Relaxed structures: InCuOTe

Hydrostatic pressure was applied to InCuOTe. The atoms and the lattice relaxed at each pressure.

InCuOTe (Pmm2), at 0.5 GPa, relaxed in PBEsol (VASP):
{"group": "Pmm2", "cell": {"a": 3.814, "b": 4.0, "c": 5.307}, "sites": [["Cu", "1a", 0, 0, 0.4362], ["In", "1d", 0.5, 0.5, 0.7568], ["O", "1b", 0, 0.5, 0.5753], ["Te", "1c", 0.5, 0, 0.1244]]}

InCuOTe (Pmm2), at 1 GPa, relaxed in PBEsol (VASP):
{"group": "Pmm2", "cell": {"a": 3.813, "b": 3.992, "c": 5.281}, "sites": [["Cu", "1a", 0, 0, 0.4373], ["In", "1d", 0.5, 0.5, 0.7561], ["O", "1b", 0, 0.5, 0.5746], ["Te", "1c", 0.5, 0, 0.1247]]}

InCuOTe (Pmm2), at 2 GPa, relaxed in PBEsol (VASP):
{"group": "Pmm2", "cell": {"a": 3.811, "b": 3.979, "c": 5.232}, "sites": [["Cu", "1a", 0, 0, 0.4391], ["In", "1d", 0.5, 0.5, 0.7548], ["O", "1b", 0, 0.5, 0.5734], ["Te", "1c", 0.5, 0, 0.1253]]}
